Crystal record: Rb2CuAgZn2S4 (C2/m)

This crystal was built from RbAgZnS2 (Cmme; itself a constructed crystal) by replacing 50% of the Ag by Cu in an ordered pattern.

Structure relaxed by HSE06 in the program VASP. Relaxed separately: r2SCAN (VASP) and the machine-learned potential PET-MAD-S 1.6.

Computing times, on virtual CPUs of a shared Intel Xeon server
Method | k-points | One run
HSE06 (VASP) | 3×3×3 | 7.4 min on 16 CPUs
r2SCAN (VASP) | 5×5×4 | 4.8 min on 6 CPUs
rSCAN (VASP) | 5×5×4 | 13 min on 2 CPUs
r2SCANh (VASP) | 3×3×2 | 2.7 min on 12 CPUs
PET-MAD-S 1.6 | n/a | under 1 s on 1 CPU
One run is the wall time to compute the 10-atom cell from scratch, at fixed geometry with those k-points, plus any analysis of its bands, orbitals and charges, which differs between methods. Semilocal runs correct the energies, forces and stresses of HSE06 (VASP) for a coarse k-mesh, and a single run's time leaves them out.

The formation energy's elemental references include the S8 molecule. The HSE06 k-mesh is coarse, which can put its gap about 0.05 eV off.

The crystal is monoclinic (C2/m). Its primitive cell in JSON:
{"lattice_angstrom": [[3.0001, -6.7881, -0.0682], [3.0001, 6.7881, 0.0682], [0.0, 0.0667, 6.1237]], "species": ["S", "S", "S", "S", "Zn", "Zn", "Rb", "Rb", "Cu", "Ag"], "fractional": [[0.4047, 0.5953, 0.7135], [0.5953, 0.4047, 0.2865], [0.1065, 0.8935, 0.6958], [0.8935, 0.1065, 0.3042], [0.7511, 0.7511, 0.5], [0.2489, 0.2489, 0.5], [0.2537, 0.7463, 0.2509], [0.7463, 0.2537, 0.7491], [0.5, 0.5, 0.0], [0.0, 0.0, 0.0]]}

Property | HSE06 | r2SCAN | PET-MAD-S 1.6
Band gap (eV) | 3.14 | 2.45 | n/a
Formation energy (eV/atom) | −0.868 | −0.913 | −0.939
Volume per atom (Å³) | 24.94 | 24.13 | 24.25
Bulk modulus (GPa) | n/a | n/a | 24
Harmonic-mean electron mass (m_e) | n/a | 0.376 | n/a

In HSE06 the gap is direct; the valence edge is mainly Cu d, S p and Ag d.

At 0 K, PET-MAD-S 1.6 finds no imaginary vibration in a supercell of 80 atoms.